Relaxed point defects in GeHf2SnPt2 (P-4m2)

Each is one defect in a periodic cell, named by the atoms that it adds and removes. Nearby atoms may have rearranged, and its site needn't be the most stable one. Unless it was free, the lattice is the bulk crystal's, which may come from another functional.

Sn in place of one Pt atom (Ge8Hf16Pt15Sn9, charge +2), loosely relaxed in r2SCAN+rVV10:
48
Lattice="0 8.7986 -6.2292 8.7986 0 -6.2292 -8.7986 0 -6.2292" pbc="T T T"
Sn -2.174 6.642 -15.587
Sn 2.213 6.61 -15.556
Hf -4.404 8.79 -15.537
Pt -2.188 4.453 -14.004
Pt 2.225 4.404 -13.939
Pt -6.595 8.795 -13.938
Pt 2.22 8.781 -13.918
Ge 0.012 4.586 -12.597
Hf -2.2 6.62 -12.453
Ge -4.423 4.459 -12.427
Hf -6.559 6.601 -12.431
Hf 2.241 6.603 -12.432
Ge 4.373 8.739 -12.429
Ge 0.025 8.795 -12.444
Sn -0.327 2.175 -11.342
Pt -4.383 6.61 -10.932
Pt 0.028 6.57 -10.946
Pt 4.416 6.585 -10.927
Hf -8.781 4.423 -9.367
Sn -2.17 6.553 -9.359
Hf 0.01 8.776 -9.376
Hf 0.045 0.017 -9.292
Hf 4.411 0.008 -9.332
Sn -6.636 2.2 -9.294
Sn -2.249 2.196 -9.31
Sn 2.229 2.21 -9.301
Hf -4.399 4.41 -9.319
Hf 0.063 4.364 -9.297
Hf 4.417 4.391 -9.324
Sn 2.214 6.589 -9.326
Pt -2.202 8.743 -7.782
Pt -2.162 0.01 -7.722
Pt -2.162 4.385 -7.726
Pt 2.222 4.429 -7.686
Hf 6.122 2.2 -6.504
Ge -0.009 8.594 -6.388
Ge -4.375 0.001 -6.215
Hf -6.5 2.201 -6.217
Hf -2.165 2.202 -6.214
Hf 2.225 2.199 -6.208
Ge -4.37 4.403 -6.215
Ge 0.027 4.403 -6.216
Hf -2.205 6.572 -6.229
Pt -4.346 2.207 -4.719
Pt 0.029 2.201 -4.73
Pt 0.021 6.632 -4.721
Pt 4.338 2.197 -4.629
Sn -2.148 2.201 -3.158

Sn in place of one Pt atom (Ge8Hf16Pt15Sn9, charge -2), loosely relaxed in r2SCAN+rVV10:
48
Lattice="0 8.7986 -6.2292 8.7986 0 -6.2292 -8.7986 0 -6.2292" pbc="T T T"
Sn 2.205 6.616 -15.556
Sn -2.152 6.653 -15.586
Hf 0.023 4.408 -15.533
Pt -2.188 4.471 -13.993
Pt 2.255 4.432 -13.934
Pt -6.589 8.79 -13.895
Pt 2.217 8.792 -13.933
Ge 0.068 4.608 -12.496
Ge -4.433 4.475 -12.404
Hf -6.55 6.59 -12.416
Hf -2.173 6.626 -12.448
Hf 2.251 6.615 -12.428
Ge 4.344 8.718 -12.429
Hf 2.182 2.248 -12.32
Sn -0.479 2.143 -11.56
Pt -4.367 6.605 -10.919
Pt 0.04 6.646 -10.937
Pt 4.432 6.61 -10.923
Hf 0.06 0.149 -9.407
Sn -2.192 2.185 -9.357
Sn 2.213 2.224 -9.358
Hf 0.101 4.233 -9.438
Sn -2.143 6.537 -9.361
Hf -4.393 0.002 -9.287
Hf 4.397 0.021 -9.347
Hf -4.376 4.394 -9.305
Hf 4.407 4.399 -9.338
Sn 2.217 6.599 -9.314
Hf 0.014 8.792 -9.319
Sn -6.642 2.2 -9.239
Pt -2.207 8.709 -7.784
Pt -2.166 0.007 -7.717
Pt -2.143 4.373 -7.744
Pt 2.247 4.421 -7.682
Hf 5.973 2.197 -6.574
Ge 0.009 8.533 -6.305
Ge -4.371 0.014 -6.202
Ge 0.027 0.012 -6.207
Hf -2.133 2.196 -6.237
Hf 2.193 2.202 -6.222
Ge -4.348 4.402 -6.207
Ge 0.041 4.387 -6.218
Hf -2.19 6.552 -6.233
Pt -4.306 2.205 -4.727
Pt 0.035 2.208 -4.7
Pt 0.028 6.547 -4.715
Pt 4.299 2.192 -4.597
Sn -2.143 2.199 -3.168

Sn in place of one Pt atom (Ge8Hf16Pt15Sn9, charge -4), relaxed in r2SCAN+rVV10:
48
Lattice="0 8.7986 -6.2292 8.7986 0 -6.2292 -8.7986 0 -6.2292" pbc="T T T"
Sn -2.135 6.666 -15.585
Hf 0.02 4.404 -15.504
Sn 2.213 6.608 -15.538
Pt -2.217 4.487 -14.007
Pt 2.254 4.415 -13.915
Pt -6.539 8.775 -13.912
Pt 2.202 8.759 -13.915
Ge 0.046 4.681 -12.531
Hf -2.16 6.646 -12.454
Ge -4.458 4.507 -12.406
Hf -6.554 6.585 -12.416
Hf 2.246 6.595 -12.414
Ge 4.333 8.687 -12.427
Hf 2.116 2.206 -12.254
Sn -0.571 2.22 -11.649
Pt -4.35 6.604 -10.907
Pt 4.445 6.589 -10.918
Pt 0.041 6.68 -10.922
Pt -4.513 2.196 -10.805
Hf 0.099 0.218 -9.5
Hf 0.123 4.178 -9.5
Sn -2.194 2.212 -9.35
Hf -4.37 0.003 -9.295
Hf 4.404 0.049 -9.317
Sn 2.258 2.194 -9.329
Hf -4.378 4.388 -9.282
Hf 4.394 4.362 -9.334
Sn -2.13 6.538 -9.345
Sn 2.22 6.588 -9.307
Hf 0.029 8.785 -9.278
Sn -6.642 2.196 -9.209
Pt -2.194 8.714 -7.763
Pt -2.144 0.02 -7.732
Pt -2.151 4.388 -7.728
Pt 2.206 4.429 -7.677
Hf 5.825 2.198 -6.642
Ge 0.073 8.534 -6.274
Ge -4.352 0.006 -6.216
Ge 0.032 0.016 -6.213
Hf -2.119 2.198 -6.249
Hf 2.202 2.195 -6.229
Ge -4.35 4.388 -6.213
Ge 0.035 4.379 -6.222
Hf -2.157 6.561 -6.222
Pt -4.292 2.188 -4.777
Pt 0.047 2.2 -4.69
Pt 0.045 6.507 -4.694
Sn -2.145 2.195 -3.176

Sn in place of one Pt atom (Ge8Hf16Pt15Sn9, charge +1, atomic moments summing to 0.7 μB), loosely relaxed in r2SCAN+rVV10:
48
Lattice="0 8.7986 -6.2292 8.7986 0 -6.2292 -8.7986 0 -6.2292" pbc="T T T"
Sn -2.168 6.644 -15.586
Sn 2.21 6.613 -15.556
Hf -4.4 8.789 -15.53
Pt -2.187 4.458 -14.006
Pt 2.236 4.409 -13.938
Pt -6.592 8.796 -13.926
Pt -2.166 8.798 -13.938
Pt 2.214 8.785 -13.927
Ge 0.024 4.604 -12.599
Hf -2.196 6.617 -12.45
Ge -4.422 4.466 -12.42
Hf -6.556 6.596 -12.428
Hf 2.247 6.607 -12.432
Ge 4.36 8.729 -12.427
Ge 0.027 8.796 -12.446
Sn -0.384 2.238 -11.409
Pt -4.379 6.605 -10.926
Pt 0.035 6.58 -10.944
Pt 4.421 6.588 -10.931
Hf -8.782 4.418 -9.361
Sn -2.163 6.546 -9.357
Hf 0.015 8.774 -9.359
Hf 4.412 0.007 -9.334
Hf 0.05 0.072 -9.335
Sn -6.639 2.198 -9.278
Sn -2.234 2.184 -9.306
Sn 2.221 2.205 -9.312
Hf 0.062 4.324 -9.325
Hf -4.393 4.403 -9.311
Hf 4.419 4.392 -9.329
Sn 2.219 6.59 -9.32
Pt -2.194 8.732 -7.778
Pt -2.152 4.381 -7.729
Pt 2.24 4.422 -7.683
Hf 6.066 2.199 -6.533
Ge 0.007 8.609 -6.345
Ge -4.377 -0.001 -6.207
Hf -6.535 2.195 -6.186
Hf -2.161 2.2 -6.218
Hf 2.217 2.196 -6.211
Ge -4.361 4.401 -6.215
Ge 0.034 4.397 -6.219
Hf -2.195 6.569 -6.229
Pt -4.344 2.206 -4.72
Pt 0.032 2.197 -4.724
Pt 0.023 6.61 -4.72
Pt 4.328 2.191 -4.618
Sn -2.145 2.197 -3.163

Sn in place of one Pt atom (Ge8Hf16Pt15Sn9, charge -1, atomic moments summing to 0.7 μB), loosely relaxed in r2SCAN+rVV10:
48
Lattice="0 8.7986 -6.2292 8.7986 0 -6.2292 -8.7986 0 -6.2292" pbc="T T T"
Hf 0.02 4.409 -15.55
Sn -2.156 6.649 -15.586
Sn 2.205 6.614 -15.554
Hf -4.392 8.797 -15.519
Pt -2.191 4.471 -13.997
Pt 2.246 4.423 -13.927
Pt -6.585 8.789 -13.902
Pt 2.213 8.792 -13.937
Ge 0.046 4.632 -12.541
Hf 2.206 2.208 -12.352
Ge -4.429 4.476 -12.407
Hf -6.553 6.587 -12.422
Hf -2.184 6.627 -12.447
Hf 2.253 6.615 -12.43
Ge 4.345 8.717 -12.425
Sn -0.46 2.224 -11.549
Pt -4.372 6.602 -10.918
Pt 0.041 6.628 -10.939
Pt 4.43 6.6 -10.927
Pt -4.49 2.19 -10.826
Hf 0.056 0.135 -9.4
Hf 0.082 4.257 -9.4
Sn -2.149 6.538 -9.358
Hf 4.405 0.013 -9.34
Sn -2.194 2.187 -9.341
Sn 2.207 2.209 -9.343
Hf -4.382 4.394 -9.3
Hf 4.412 4.395 -9.336
Sn 2.221 6.596 -9.315
Hf 0.019 8.783 -9.324
Sn -6.643 2.197 -9.246
Pt -2.196 8.714 -7.776
Pt -2.165 0.003 -7.714
Pt -2.144 4.375 -7.739
Pt 2.246 4.415 -7.686
Hf 5.98 2.197 -6.572
Ge 0.023 8.571 -6.297
Ge -4.371 0.005 -6.201
Ge 0.029 0.009 -6.215
Hf -2.142 2.197 -6.23
Hf 2.199 2.198 -6.217
Ge -4.35 4.398 -6.21
Ge 0.039 4.385 -6.221
Hf -2.187 6.557 -6.231
Pt -4.319 2.203 -4.718
Pt 0.035 2.201 -4.706
Pt 0.027 6.557 -4.718
Sn -2.14 2.197 -3.164

Sn in place of one Pt atom (Ge8Hf16Pt15Sn9, charge -3, atomic moments summing to 0.7 μB), relaxed in r2SCAN+rVV10:
48
Lattice="0 8.7986 -6.2292 8.7986 0 -6.2292 -8.7986 0 -6.2292" pbc="T T T"
Sn -2.143 6.659 -15.586
Hf 0.022 4.405 -15.517
Sn 2.21 6.611 -15.546
Pt -2.202 4.482 -13.999
Pt 2.254 4.423 -13.922
Pt -6.565 8.782 -13.9
Pt 2.209 8.778 -13.927
Ge 0.06 4.656 -12.517
Hf -2.167 6.639 -12.45
Ge -4.447 4.492 -12.402
Hf -6.552 6.586 -12.415
Hf 2.251 6.606 -12.42
Ge 4.336 8.7 -12.425
Hf 2.146 2.225 -12.288
Sn -0.537 2.199 -11.622
Pt -4.359 6.604 -10.913
Pt 4.44 6.598 -10.921
Pt 0.042 6.664 -10.928
Pt -4.507 2.194 -10.811
Hf 0.08 0.179 -9.459
Hf 0.111 4.211 -9.468
Sn -2.188 2.197 -9.359
Sn 2.23 2.207 -9.35
Sn -2.136 6.537 -9.353
Hf -4.381 0.002 -9.289
Hf 4.402 0.033 -9.33
Hf -4.376 4.39 -9.292
Hf 4.401 4.379 -9.337
Sn 2.22 6.594 -9.309
Hf 0.022 8.788 -9.294
Sn -6.643 2.198 -9.223
Pt -2.197 8.708 -7.772
Pt -2.153 0.015 -7.727
Pt -2.143 4.377 -7.739
Pt 2.227 4.422 -7.681
Hf 5.879 2.196 -6.621
Ge 0.044 8.54 -6.274
Ge -4.359 0.009 -6.209
Ge 0.03 0.014 -6.21
Hf -2.127 2.196 -6.243
Hf 2.197 2.197 -6.224
Ge -4.347 4.392 -6.209
Ge 0.039 4.381 -6.219
Hf -2.171 6.554 -6.227
Pt -4.299 2.193 -4.748
Pt 0.041 2.202 -4.695
Pt 0.038 6.524 -4.703
Sn -2.143 2.196 -3.172

Ge in place of one Pt atom (Ge9Hf16Pt15Sn8, charge -2), relaxed in r2SCAN+rVV10:
48
Lattice="0 8.7986 -6.2292 8.7986 0 -6.2292 -8.7986 0 -6.2292" pbc="T T T"
Sn -2.156 6.641 -15.58
Sn 2.194 6.611 -15.561
Hf 0.018 4.399 -15.538
Pt -2.189 4.447 -13.976
Pt 2.234 4.422 -13.935
Pt 2.219 8.791 -13.938
Ge 0.049 4.529 -12.452
Hf -2.179 6.622 -12.453
Ge -4.418 4.443 -12.423
Hf -6.568 6.603 -12.422
Hf 2.241 6.613 -12.435
Ge 4.36 8.749 -12.439
Hf 2.091 2.248 -12.272
Ge -0.412 2.146 -11.45
Pt -4.374 6.598 -10.93
Pt 0.034 6.639 -10.948
Pt 4.426 6.608 -10.93
Hf 0.071 0.177 -9.45
Hf 0.111 4.204 -9.481
Sn -2.173 2.179 -9.403
Sn -2.144 6.543 -9.364
Hf -4.404 0.001 -9.3
Sn -6.624 2.202 -9.255
Sn 2.254 2.22 -9.332
Hf -4.381 4.394 -9.323
Hf 4.41 4.406 -9.341
Sn 2.204 6.607 -9.314
Pt -2.146 4.362 -7.767
Pt -2.215 8.724 -7.777
Pt -6.617 0.01 -7.662
Pt -2.177 0.013 -7.735
Pt 2.244 4.426 -7.687
Hf 6.217 2.183 -6.441
Ge -4.388 0.022 -6.212
Ge 0.017 0.009 -6.223
Hf -2.142 2.197 -6.247
Hf 2.185 2.205 -6.222
Ge -4.359 4.391 -6.219
Ge 0.033 4.392 -6.229
Hf -2.196 6.548 -6.239
Ge -0.032 8.639 -6.244
Pt -4.322 2.207 -4.735
Pt 0.025 2.205 -4.699
Pt 0.014 6.56 -4.721
Pt 4.322 2.193 -4.646
Sn -2.169 2.199 -3.152
Hf -4.401 0.009 -3.128
Hf 0.006 0.002 -3.093

Ge in place of one Pt atom (Ge9Hf16Pt15Sn8, charge -4), relaxed in r2SCAN+rVV10:
48
Lattice="0 8.7986 -6.2292 8.7986 0 -6.2292 -8.7986 0 -6.2292" pbc="T T T"
Sn 2.191 6.614 -15.552
Sn -2.135 6.666 -15.584
Hf 0.014 4.399 -15.527
Pt -2.24 4.454 -14.018
Pt 2.234 4.41 -13.934
Pt -6.554 8.78 -13.932
Pt 2.23 8.767 -13.916
Ge 0.011 4.582 -12.512
Hf -2.17 6.619 -12.462
Ge -4.43 4.45 -12.431
Hf -6.57 6.589 -12.432
Hf 2.23 6.596 -12.432
Ge 4.364 8.743 -12.442
Hf 2.018 2.204 -12.207
Ge -0.463 2.244 -11.456
Pt -4.364 6.59 -10.923
Pt 4.435 6.606 -10.935
Pt 0.032 6.671 -10.947
Hf 0.099 0.297 -9.544
Hf 0.123 4.108 -9.534
Hf 4.388 4.396 -9.36
Hf -4.377 0.008 -9.311
Sn -2.211 2.214 -9.336
Sn 2.304 2.193 -9.285
Hf -4.387 4.386 -9.3
Sn -2.126 6.525 -9.348
Sn 2.201 6.585 -9.323
Hf 0.021 8.787 -9.297
Sn -6.622 2.196 -9.233
Pt -2.209 8.735 -7.78
Pt -2.175 0.006 -7.72
Pt -2.179 4.394 -7.709
Pt 2.23 4.427 -7.682
Hf 6.192 2.183 -6.447
Ge -4.378 0.006 -6.221
Ge 0.019 0.01 -6.24
Hf -2.147 2.194 -6.241
Hf 2.181 2.2 -6.221
Ge -4.377 4.387 -6.219
Ge 0.023 4.385 -6.239
Hf -2.162 6.58 -6.228
Ge 0.056 8.646 -6.24
Pt -4.322 2.187 -4.756
Pt 0.029 2.196 -4.689
Pt 4.301 2.202 -4.65
Pt 0.031 6.519 -4.712
Sn -2.175 2.196 -3.158
Hf -4.391 0.003 -3.115

Ge in place of one Pt atom (Ge9Hf16Pt15Sn8, charge -6), loosely relaxed in r2SCAN+rVV10:
48
Lattice="0 8.7986 -6.2292 8.7986 0 -6.2292 -8.7986 0 -6.2292" pbc="T T T"
Sn -2.228 6.622 -15.567
Sn 2.185 6.662 -15.601
Hf -0.012 4.416 -15.55
Pt -6.572 8.794 -14.019
Pt 6.551 8.773 -14.004
Pt -2.31 8.748 -13.854
Ge 0.022 4.517 -12.57
Hf 2.253 2.317 -12.484
Ge 4.4 4.433 -12.469
Hf 2.193 6.597 -12.459
Ge -4.388 4.404 -12.444
Hf -6.613 6.63 -12.446
Hf -2.22 6.562 -12.434
Hf 6.569 6.603 -12.449
Hf -1.948 2.341 -12.242
Ge 0.279 1.55 -11.143
Pt -0.012 6.706 -10.99
Pt -4.405 6.634 -10.931
Pt 4.371 6.619 -10.942
Hf -0.094 3.941 -9.947
Hf -4.35 4.401 -9.381
Hf 4.366 0.044 -9.332
Sn -2.238 2.182 -9.265
Sn 6.597 2.202 -9.29
Sn 2.173 2.278 -9.286
Hf 4.349 4.41 -9.344
Sn 2.119 6.525 -9.345
Sn -2.146 6.552 -9.343
Hf -0.059 0.02 -9.168
Pt 6.521 4.427 -7.784
Pt -6.517 4.473 -7.846
Pt 2.226 -0.001 -7.683
Pt -2.245 4.437 -7.681
Pt 2.264 4.445 -7.631
Ge -0.045 8.543 -6.469
Ge -0.005 4.403 -6.293
Ge -4.453 0.013 -6.194
Ge -0.034 0.033 -6.203
Ge 4.44 0.031 -6.221
Hf -2.206 2.224 -6.223
Hf 2.181 2.223 -6.231
Pt 4.37 2.207 -4.76
Pt -4.37 2.214 -4.713
Pt -0.019 2.238 -4.714
Pt -0.027 6.561 -4.708
Hf -0.009 0.019 -3.142
Hf 4.395 0.021 -3.126
Sn 2.201 2.221 -3.131

Ge in place of one Pt atom (Ge9Hf16Pt15Sn8, charge -1, atomic moments summing to 0.7 μB), relaxed in r2SCAN+rVV10:
48
Lattice="0 8.7986 -6.2292 8.7986 0 -6.2292 -8.7986 0 -6.2292" pbc="T T T"
Sn -2.158 6.642 -15.582
Sn 2.191 6.607 -15.555
Hf 0.012 4.398 -15.55
Pt -2.201 4.453 -13.983
Pt 2.216 4.411 -13.918
Pt 2.214 8.787 -13.94
Ge 0.001 4.547 -12.487
Hf -2.194 6.631 -12.453
Ge -4.42 4.444 -12.424
Hf -6.566 6.593 -12.425
Hf 2.24 6.609 -12.432
Ge 4.362 8.752 -12.437
Hf 2.129 2.214 -12.308
Ge -0.373 2.215 -11.482
Pt -4.38 6.595 -10.923
Pt 0.03 6.626 -10.948
Pt 4.422 6.604 -10.932
Hf 0.068 0.171 -9.443
Sn -2.164 2.189 -9.394
Hf 0.094 4.223 -9.444
Sn -2.15 6.546 -9.358
Hf -4.399 0 -9.303
Sn -6.625 2.199 -9.258
Sn 2.249 2.205 -9.322
Hf -4.391 4.395 -9.311
Hf 4.409 4.404 -9.342
Sn 2.206 6.604 -9.315
Hf 0.01 8.794 -9.326
Pt -2.148 4.367 -7.762
Pt -2.204 8.732 -7.764
Pt -6.609 0.005 -7.668
Pt -2.171 0.015 -7.738
Pt 2.24 4.419 -7.693
Hf 6.219 2.193 -6.445
Ge -4.385 0.014 -6.21
Ge 0.02 0.007 -6.23
Hf -2.146 2.197 -6.242
Hf 2.191 2.2 -6.217
Ge -4.362 4.388 -6.218
Ge 0.03 4.388 -6.233
Hf -2.197 6.554 -6.235
Ge -0.007 8.646 -6.248
Pt -4.325 2.2 -4.726
Pt 0.025 2.2 -4.703
Pt 0.016 6.56 -4.722
Pt 4.33 2.197 -4.643
Hf -4.392 0.002 -3.116
Sn -2.166 2.198 -3.147

Ge in place of one Pt atom (Ge9Hf16Pt15Sn8, charge -3, atomic moments summing to 0.7 μB), loosely relaxed in r2SCAN+rVV10:
48
Lattice="0 8.7986 -6.2292 8.7986 0 -6.2292 -8.7986 0 -6.2292" pbc="T T T"
Sn 2.194 6.61 -15.553
Sn -2.149 6.653 -15.583
Hf 0.014 4.398 -15.534
Pt -2.218 4.453 -13.998
Pt 2.226 4.413 -13.931
Pt -6.582 8.792 -13.915
Pt 2.227 8.774 -13.923
Ge 0.015 4.557 -12.489
Hf -2.178 6.627 -12.459
Ge -4.424 4.448 -12.428
Hf -6.57 6.595 -12.427
Hf 2.234 6.599 -12.431
Ge 4.365 8.746 -12.44
Hf 2.057 2.22 -12.241
Ge -0.433 2.205 -11.447
Pt -4.37 6.594 -10.925
Pt 0.03 6.649 -10.947
Pt 4.43 6.605 -10.935
Hf 0.089 0.227 -9.491
Hf 0.117 4.165 -9.499
Sn -2.187 2.203 -9.377
Hf 4.394 4.399 -9.352
Sn -2.139 6.536 -9.355
Hf -4.388 0.005 -9.31
Sn 2.274 2.2 -9.309
Hf -4.387 4.391 -9.31
Sn 2.204 6.597 -9.32
Hf 0.014 8.793 -9.31
Sn -6.622 2.198 -9.246
Pt -2.21 8.732 -7.777
Pt -2.17 0.016 -7.736
Pt -2.163 4.378 -7.739
Pt 2.236 4.426 -7.685
Hf 6.209 2.184 -6.444
Ge -4.381 0.014 -6.219
Ge 0.02 0.008 -6.229
Hf -2.142 2.195 -6.246
Hf 2.183 2.202 -6.222
Ge -4.368 4.388 -6.22
Ge 0.026 4.389 -6.23
Hf -2.178 6.565 -6.233
Ge 0.018 8.646 -6.243
Pt -4.32 2.194 -4.746
Pt 0.027 2.199 -4.694
Pt 0.023 6.544 -4.714
Pt 4.315 2.2 -4.649
Sn -2.172 2.199 -3.155
Hf -4.395 0.006 -3.119

One interstitial Hf atom (Ge18Hf37Pt36Sn18, charge +4), relaxed in r2SCAN+rVV10:
109
Lattice="-4.3993 -13.1979 0 -8.7986 8.7986 -6.2292 4.3993 4.3993 -12.4585" pbc="T T T"
Hf -6.603 -0.004 -17.236
Pt -4.393 6.6 -17.178
Pt -4.364 11.024 -17.171
Sn -2.18 2.221 -15.565
Hf -4.372 4.417 -15.565
Sn -6.605 6.592 -15.58
Sn -2.189 6.605 -15.575
Hf -4.416 8.78 -15.572
Sn -6.602 -2.285 -15.503
Sn -6.598 2.286 -15.51
Hf -8.917 -0.001 -15.441
Hf -4.283 0.008 -15.447
Pt -2.198 -4.397 -13.959
Pt -6.601 -0.002 -14.003
Pt -2.188 4.41 -13.962
Pt -6.595 8.792 -13.971
Pt -2.151 0.007 -13.932
Pt -6.596 4.417 -13.949
Pt -2.197 8.78 -13.943
Ge -0.02 -4.372 -12.462
Hf 2.197 -2.176 -12.458
Ge -4.391 4.394 -12.457
Ge 4.307 4.399 -12.505
Hf -6.599 6.599 -12.462
Ge -4.41 8.799 -12.463
Hf -2.213 -6.573 -12.437
Ge -4.399 -4.389 -12.447
Hf -6.602 -2.195 -12.434
Hf -2.2 -2.201 -12.441
Ge -8.818 -0.002 -12.434
Ge -4.391 -0.002 -12.428
Ge 0.016 0.001 -12.441
Hf -6.594 2.189 -12.445
Hf -2.181 2.214 -12.444
Hf 2.189 2.178 -12.442
Ge 0.002 4.406 -12.443
Hf -2.199 6.598 -12.449
Pt -8.802 -2.202 -10.951
Pt -8.798 2.196 -10.97
Pt -4.395 2.188 -10.959
Pt -4.402 6.6 -10.953
Pt -4.403 -6.59 -10.943
Pt 0.032 -6.624 -10.943
Pt -4.411 -2.197 -10.944
Pt -0.002 -2.206 -10.944
Pt 0.007 2.204 -10.94
Hf -8.813 -4.404 -9.372
Sn -11.001 -2.2 -9.356
Hf -8.796 0.008 -9.356
Sn -6.6 2.161 -9.364
Hf -8.797 4.388 -9.369
Hf -4.391 4.38 -9.368
Sn -6.598 6.594 -9.361
Sn -2.22 -6.587 -9.338
Hf -4.417 -4.394 -9.33
Hf -0.026 -4.386 -9.337
Sn -6.613 -2.198 -9.332
Sn -2.212 -2.194 -9.339
Hf -4.396 -0.006 -9.329
Hf -0.003 -0.006 -9.338
Sn -2.202 2.191 -9.339
Sn 2.186 2.189 -9.339
Hf -0.02 4.401 -9.337
Sn -2.213 6.595 -9.337
Pt -10.999 0.064 -7.781
Pt -6.594 4.33 -7.785
Pt -2.25 -8.8 -7.705
Pt -10.994 -4.4 -7.686
Pt -6.602 -4.401 -7.729
Pt -2.209 -4.395 -7.736
Pt -6.599 -0.012 -7.727
Pt -2.197 -0.003 -7.731
Pt -2.21 4.396 -7.731
Ge -8.706 -4.391 -6.275
Hf -10.991 -2.009 -6.308
Hf -6.595 6.399 -6.314
Ge -4.422 -8.802 -6.215
Hf -6.6 -6.626 -6.215
Hf -2.22 -6.586 -6.224
Ge -4.405 -4.389 -6.218
Ge -0.01 -4.4 -6.233
Hf -6.58 -2.181 -6.208
Hf -2.198 -2.199 -6.225
Ge -8.782 0.027 -6.234
Ge -4.39 0.004 -6.223
Ge -0.002 -0.003 -6.238
Hf -6.583 2.173 -6.226
Hf -2.192 2.188 -6.225
Hf 2.187 2.183 -6.225
Ge -8.81 4.375 -6.236
Ge -4.381 4.368 -6.232
Pt -8.836 -6.572 -4.713
Pt -4.415 -6.587 -4.722
Pt -8.824 -2.22 -4.71
Pt -4.392 -2.188 -4.711
Pt 0.005 -2.197 -4.723
Pt -4.387 2.202 -4.71
Pt 0.002 2.193 -4.714
Hf -8.774 -8.813 -3.109
Hf -4.404 -8.786 -3.131
Sn -6.591 -6.6 -3.106
Sn -2.202 -6.566 -3.139
Hf -4.383 -4.387 -3.107
Sn -2.187 -2.195 -3.111
Hf -4.38 0.006 -3.099
Hf 0.018 -0.006 -3.14
Sn -2.184 2.201 -3.106
Pt -2.184 -4.387 -1.504
Pt -2.196 0.005 -1.496

One interstitial Pt atom (Ge18Hf36Pt37Sn18, charge +4), relaxed in r2SCAN+rVV10:
109
Lattice="-4.3993 -13.1979 0 -8.7986 8.7986 -6.2292 4.3993 4.3993 -12.4585" pbc="T T T"
Pt -6.585 -0.009 -17.203
Pt -4.396 6.598 -17.188
Pt -4.365 11.023 -17.182
Hf -4.392 4.409 -15.571
Sn -6.6 6.606 -15.581
Sn -2.198 6.597 -15.58
Hf -4.401 8.782 -15.569
Sn -6.594 -2.279 -15.508
Hf -8.845 0.006 -15.504
Hf -4.346 -0.006 -15.487
Sn -6.604 2.284 -15.517
Pt -2.196 -4.398 -13.97
Pt -6.599 0.004 -13.958
Pt -2.203 4.394 -13.978
Pt -6.59 8.805 -13.978
Pt -2.168 0 -13.947
Pt -6.595 4.433 -13.95
Pt -2.196 8.769 -13.943
Hf -2.214 -6.594 -12.464
Ge -4.394 -4.4 -12.455
Ge -0.002 -4.372 -12.479
Hf -2.198 -2.208 -12.451
Ge -8.824 0 -12.451
Ge 0.014 0.004 -12.455
Hf -2.185 2.204 -12.452
Hf 2.195 2.198 -12.459
Ge -4.395 4.398 -12.455
Ge -0.006 4.401 -12.464
Hf -6.597 6.617 -12.456
Hf -2.197 6.577 -12.452
Ge -4.403 8.796 -12.458
Hf -6.602 -2.216 -12.441
Ge -4.376 0.001 -12.442
Hf -6.598 2.218 -12.446
Pt -4.393 -6.602 -10.954
Pt 0.015 -6.618 -10.958
Pt -8.802 -2.202 -10.951
Pt -4.401 -2.195 -10.955
Pt 0.002 -2.205 -10.953
Pt -8.801 2.199 -10.967
Pt -4.393 2.188 -10.96
Pt 0.012 2.2 -10.948
Pt -4.401 6.602 -10.949
Hf -8.795 -4.403 -9.363
Hf -4.39 -4.399 -9.354
Sn -10.999 -2.193 -9.35
Hf -8.799 0.006 -9.359
Sn -6.6 2.173 -9.363
Hf -8.8 4.397 -9.367
Hf -4.394 4.384 -9.363
Sn -2.206 -6.601 -9.342
Hf -0.009 -4.386 -9.34
Sn -6.599 -2.197 -9.348
Sn -2.201 -2.192 -9.347
Hf -4.4 -0.007 -9.337
Hf 0.004 -0.005 -9.345
Sn -2.197 2.192 -9.347
Sn 2.2 2.208 -9.344
Hf -0.009 4.394 -9.344
Sn -6.598 6.593 -9.35
Sn -2.197 6.592 -9.35
Pt -6.573 -4.402 -7.754
Pt -11 0.043 -7.774
Pt -6.596 4.353 -7.778
Pt -2.224 -8.799 -7.724
Pt -10.998 -4.398 -7.698
Pt -2.196 -4.396 -7.746
Pt -6.607 -0.013 -7.732
Pt -2.196 -0.002 -7.736
Pt -2.207 4.395 -7.736
Ge -8.699 -4.396 -6.322
Hf -11.012 -2.087 -6.286
Ge -8.806 0.012 -6.251
Ge -8.791 4.384 -6.253
Hf -6.596 6.48 -6.289
Ge -4.41 -8.798 -6.227
Hf -6.591 -6.612 -6.236
Hf -2.214 -6.589 -6.232
Ge -4.393 -4.394 -6.235
Ge -0.005 -4.391 -6.23
Hf -6.588 -2.201 -6.231
Hf -2.2 -2.201 -6.23
Ge -4.396 0.003 -6.238
Ge 0 0.004 -6.238
Hf -6.592 2.179 -6.235
Hf -2.194 2.192 -6.231
Hf 2.193 2.19 -6.227
Ge -4.4 4.382 -6.25
Pt -8.824 -6.575 -4.725
Pt -4.412 -6.59 -4.725
Pt -8.832 -2.237 -4.726
Pt -4.407 -2.195 -4.725
Pt 0.004 -2.188 -4.723
Pt -4.397 2.209 -4.726
Pt 0.004 2.195 -4.718
Hf -4.405 -8.79 -3.135
Sn -6.593 -6.587 -3.112
Sn -2.203 -6.575 -3.134
Hf -4.387 -4.392 -3.114
Sn -6.6 -2.206 -3.115
Sn -2.202 -2.196 -3.124
Hf -4.407 0.003 -3.129
Hf -0.005 -0.001 -3.132
Sn -2.199 2.205 -3.123
Hf -4.389 4.384 -3.109
Pt -2.186 -4.387 -1.507
Pt -2.225 0.003 -1.524
Ge -0.093 0.002 -0.088
Hf -2.201 -6.581 -0.005
